Relaxed structures: Pm-3m NiAl(110) on Cmcm Sr3Sn2O7(100)

6 cells of NiAl(110) on 2 of Sr3Sn2O7(100), with [001] along [001]; the film is strained by −0.1% and −4.5% in the plane and +0.6% along its normal. The learned potential PET-MAD placed the film on the substrate, for up to three pairs of terminations. DFT then relaxed up to 6 Å on each side of the interface, with the rest of the substrate held and the rest of the film rigid, and the same atoms of each slab alone.

The interface (36 Al, 36 Ni, 56 O, 16 Sn and 24 Sr atoms), relaxed in r2SCAN+rVV10:
168
Lattice="5.7091 0 0 0 11.5818 0 0 0 44.8" pbc="T T F"
O 1.438 1.78 6.726
O 4.27 4.007 6.726
O 1.438 7.571 6.726
O 4.27 9.798 6.726
Sr 4.271 1.554 6.947
Sr 1.43 4.234 6.948
Sr 4.271 7.345 6.947
Sr 1.43 10.025 6.948
O 5.701 0.005 8.47
O 2.845 5.782 8.484
O 5.701 5.796 8.47
O 2.845 11.572 8.484
Sn 1.426 1.437 8.725
Sn 4.282 4.35 8.725
Sn 1.426 7.228 8.725
Sn 4.282 10.141 8.725
O 0.005 2.9 9.035
O 2.86 2.887 9.043
O 0.005 8.69 9.035
O 2.86 8.678 9.043
O 1.421 1.052 10.744
O 4.282 4.738 10.744
O 1.421 6.843 10.744
O 4.282 10.529 10.744
Sr 4.281 1.466 10.755
Sr 1.431 4.325 10.754
Sr 4.281 7.257 10.755
Sr 1.431 10.116 10.754
O 0 2.896 12.465
O 2.854 2.896 12.465
O 0 8.686 12.465
O 2.854 8.686 12.465
Sn 1.427 1.442 12.761
Sn 4.282 4.349 12.761
Sn 1.427 7.233 12.761
Sn 4.282 10.14 12.761
O 0 0 13.003
O 2.854 0 13.003
O 0 5.791 13.003
O 2.854 5.791 13.003
Sr 4.282 1.51 14.576
Sr 1.427 4.281 14.576
Sr 4.282 7.301 14.576
Sr 1.427 10.072 14.576
O 1.427 1.758 14.787
O 4.282 4.033 14.787
O 1.427 7.549 14.787
O 4.282 9.824 14.787
O 4.282 1.137 16.959
O 1.427 4.654 16.959
O 4.282 6.928 16.959
O 1.427 10.445 16.959
Sr 1.427 1.386 17.17
Sr 4.282 4.405 17.17
Sr 1.427 7.177 17.17
Sr 4.282 10.196 17.17
O 0 2.896 18.743
O 2.854 2.896 18.743
O 0 8.686 18.743
O 2.854 8.686 18.743
Sn 4.282 1.453 18.985
Sn 1.427 4.338 18.985
Sn 4.282 7.244 18.985
Sn 1.427 10.128 18.985
O 0 0 19.281
O 2.854 0 19.281
O 0 5.791 19.281
O 2.854 5.791 19.281
Sr 1.47 1.405 21.027
O 1.375 3.896 21.013
Sr 4.352 4.338 20.989
Sr 1.476 7.269 20.975
O 4.237 7.636 20.962
O 1.415 9.869 20.999
Sr 4.297 10.164 21.041
O 4.236 1.776 21.063
O 0.144 5.926 22.646
O 2.989 5.607 22.669
O 0.158 0.186 22.91
Sn 4.246 7.234 22.944
Sn 1.412 4.369 23.044
Sn 1.394 10.109 23.033
O 2.972 11.45 22.953
Sn 4.268 1.499 23.112
O 2.642 8.519 23.085
O 5.473 8.919 23.086
O 2.68 2.772 23.378
O 5.559 3.077 23.363
Sr 1.221 7.33 24.79
Sr 1.358 1.295 24.92
Sr 4.177 4.537 24.899
O 4.363 7.02 24.887
Sr 4.178 10.084 24.899
O 1.473 4.901 25.115
O 4.325 1.148 25.151
O 1.424 10.047 25.153
Al 4.28 1.494 26.977
Al 1.44 5.104 27.007
Al 1.427 9.59 27.05
Ni 2.698 7.372 27.848
Ni 2.984 3.437 27.893
Ni 5.617 3.42 27.89
Al 4.311 5.501 27.887
Ni 0.202 7.371 27.86
Al 4.309 9.238 27.912
Al 1.456 1.575 27.959
Ni 2.937 11.255 27.966
Ni 5.656 11.275 27.97
Al 1.448 3.518 29.803
Al 4.303 7.365 29.806
Ni 2.906 1.58 29.93
Ni 5.701 1.579 29.929
Al 4.303 3.516 29.883
Ni 0.047 5.439 29.871
Ni 2.851 5.438 29.866
Al 1.452 7.368 29.866
Ni 0.045 9.293 29.902
Ni 2.853 9.293 29.9
Al 1.448 11.221 29.861
Al 4.301 11.221 29.911
Al 1.448 1.584 31.904
Al 4.304 1.584 31.937
Ni 0.031 3.514 31.895
Ni 2.867 3.513 31.896
Al 1.45 5.444 31.907
Al 4.303 5.439 31.888
Ni 0.012 7.368 31.893
Ni 2.887 7.368 31.891
Al 1.449 9.292 31.922
Al 4.303 9.296 31.901
Ni 0.028 11.23 31.915
Ni 2.869 11.231 31.917
Ni 0.022 1.58 33.956
Ni 2.877 1.58 33.956
Al 1.449 3.51 33.95
Al 4.303 3.51 33.95
Ni 0.022 5.441 33.956
Ni 2.877 5.441 33.956
Al 1.449 7.371 33.95
Al 4.303 7.371 33.95
Ni 0.022 9.301 33.956
Ni 2.877 9.301 33.956
Al 1.449 11.231 33.95
Al 4.303 11.231 33.95
Ni 0.021 3.51 35.938
Ni 2.875 3.51 35.938
Ni 0.021 7.371 35.938
Ni 2.875 7.371 35.938
Ni 0.021 11.231 35.938
Ni 2.875 11.231 35.938
Al 1.448 1.58 35.989
Al 4.303 1.58 35.989
Al 1.448 5.441 35.989
Al 4.303 5.441 35.989
Al 1.448 9.301 35.989
Al 4.303 9.301 35.989
Ni 0.022 1.582 37.915
Ni 2.876 1.582 37.915
Ni 0.022 5.443 37.915
Ni 2.876 5.443 37.915
Ni 0.022 9.303 37.915
Ni 2.876 9.303 37.915
Al 1.449 3.514 38.103
Al 4.303 3.514 38.103
Al 1.449 7.374 38.103
Al 4.303 7.374 38.103
Al 1.449 11.235 38.103
Al 4.303 11.235 38.103

The strained slab of Pm-3m NiAl(110) alone (36 Al and 36 Ni atoms), relaxed in r2SCAN+rVV10:
72
Lattice="5.7091 0 0 0 11.5818 0 0 0 24" pbc="T T F"
Al 1.448 1.582 6.758
Al 4.302 1.582 6.758
Al 1.448 5.443 6.758
Al 4.302 5.443 6.758
Al 1.448 9.303 6.758
Al 4.302 9.303 6.758
Ni 0.021 3.513 7.013
Ni 2.875 3.513 7.013
Ni 0.021 7.373 7.013
Ni 2.875 7.373 7.013
Ni 0.021 11.234 7.013
Ni 2.875 11.234 7.013
Ni 0.02 1.582 8.938
Ni 2.875 1.582 8.938
Al 1.448 3.512 8.92
Al 4.302 3.512 8.92
Ni 0.02 5.443 8.938
Ni 2.875 5.443 8.938
Al 1.448 7.373 8.92
Al 4.302 7.373 8.92
Ni 0.02 9.303 8.938
Ni 2.875 9.303 8.938
Al 1.448 11.234 8.92
Al 4.302 11.234 8.92
Al 1.448 1.582 10.964
Al 4.302 1.582 10.964
Ni 0.021 3.512 10.959
Ni 2.875 3.512 10.959
Al 1.448 5.443 10.964
Al 4.302 5.443 10.964
Ni 0.021 7.373 10.959
Ni 2.875 7.373 10.959
Al 1.448 9.303 10.964
Al 4.302 9.303 10.964
Ni 0.021 11.234 10.959
Ni 2.875 11.234 10.959
Ni 0.021 1.582 13.014
Ni 2.875 1.582 13.014
Al 1.448 3.512 13.008
Al 4.302 3.512 13.008
Ni 0.021 5.443 13.014
Ni 2.875 5.443 13.014
Al 1.448 7.373 13.008
Al 4.302 7.373 13.008
Ni 0.021 9.303 13.014
Ni 2.875 9.303 13.014
Al 1.448 11.234 13.008
Al 4.302 11.234 13.008
Al 1.447 1.582 15.046
Al 4.301 1.582 15.046
Ni 0.02 3.512 14.996
Ni 2.874 3.512 14.996
Al 1.447 5.443 15.046
Al 4.301 5.443 15.046
Ni 0.02 7.373 14.996
Ni 2.874 7.373 14.996
Al 1.447 9.303 15.046
Al 4.301 9.303 15.046
Ni 0.02 11.233 14.996
Ni 2.874 11.233 14.996
Ni 0.021 1.584 16.973
Ni 2.875 1.584 16.973
Ni 0.021 5.445 16.973
Ni 2.875 5.445 16.973
Ni 0.021 9.305 16.973
Ni 2.875 9.305 16.973
Al 1.448 3.516 17.16
Al 4.302 3.516 17.16
Al 1.448 7.376 17.16
Al 4.302 7.376 17.16
Al 1.448 11.237 17.16
Al 4.302 11.237 17.16
